Relaxed point defects in GdTiO3 (Pnma)

Each is one defect in a periodic cell, named by the atoms that it adds and removes. Nearby atoms may have rearranged, and its site needn't be the most stable one. Unless it was free, the lattice is the bulk crystal's, which may come from another functional.

One Ti vacancy (Gd16O48Ti15, net moment 100 μB), relaxed in r2SCAN+U:
79
Lattice="0 0 10.7806 -5.7466 7.6578 5.3903 0 -15.3155 -10.7806" pbc="T T T"
Ti -2.848 -11.489 -8.064
O -1.821 -11.056 -6.396
O -0.185 -13.413 -6.057
Gd -3.383 -9.366 -5.466
O -3.768 -7.259 -4.292
O -1.072 -11.919 -3.722
O -1.027 -7.271 -3.698
O -2.663 -9.617 -3.308
Gd -5.281 -5.847 -2.952
Ti -2.868 -11.477 -2.682
Ti -2.813 -7.657 -2.673
Ti -2.84 -3.828 -2.684
Gd -0.392 -9.581 -2.584
O -3.038 -5.702 -2.064
O -4.619 -8.08 -1.653
O -4.59 -3.383 -1.612
O -1.738 -11.014 -1.043
O -1.745 -8.084 -1.024
O -1.664 -3.396 -0.995
O -0.16 -13.285 -0.565
O -0.194 -5.747 -0.599
Gd -3.275 -9.597 -0.097
Gd -3.262 -1.909 -0.084
Ti -5.728 -7.647 0.007
Ti -5.73 -3.856 -0.002
Ti -5.722 0.003 0.021
Gd -2.451 -5.732 0.108
O -5.526 -1.919 0.606
O -3.913 -7.237 1.046
O -3.935 -4.212 1.05
O -3.947 0.407 1.131
O -1.143 -7.205 1.647
O -1.084 -4.264 1.593
O -1.082 -11.911 1.71
O -1.264 0.448 1.861
O -2.589 -9.527 2.08
O -2.655 -1.865 2.136
Gd -5.332 1.96 2.576
Ti -2.856 -7.668 2.663
Gd -5.342 -5.75 2.718
Ti -2.857 -3.817 2.691
Gd -0.368 -1.875 2.729
Ti -2.847 0.027 2.737
Gd -0.38 -9.628 2.848
O -3.027 -5.774 3.247
O -3.132 1.875 3.36
O -4.437 -8.082 3.56
O -4.587 -3.387 3.742
O -4.572 -0.449 3.757
O -4.663 4.265 3.791
O -1.748 -8.043 4.277
O -1.74 -3.429 4.318
O -1.795 -0.425 4.367
O -0.175 -5.74 4.818
Gd -3.265 -1.957 5.302
Ti -5.74 -3.813 5.407
Ti -5.722 0 5.399
Ti -5.703 3.847 5.413
Gd -2.444 -5.729 5.482
Gd -2.433 1.939 5.527
O -5.519 -1.881 6.031
O -5.53 5.605 5.976
O -3.953 -4.249 6.432
O -3.962 0.428 6.433
O -4.079 3.341 6.43
O -1.095 -4.262 7.023
O -1.084 0.437 7.07
O -2.646 -1.946 7.487
Gd -5.335 1.891 8.022
Ti -2.897 0.005 8.083
Gd -0.418 -1.757 8.331
O -3.077 1.963 8.691
O -4.681 -0.385 9.112
O -4.653 4.271 9.14
O -1.93 -0.384 9.698
Ti -5.72 3.863 10.809
Gd -2.292 1.77 10.86
O -5.53 5.78 11.464
O -3.918 3.418 11.854
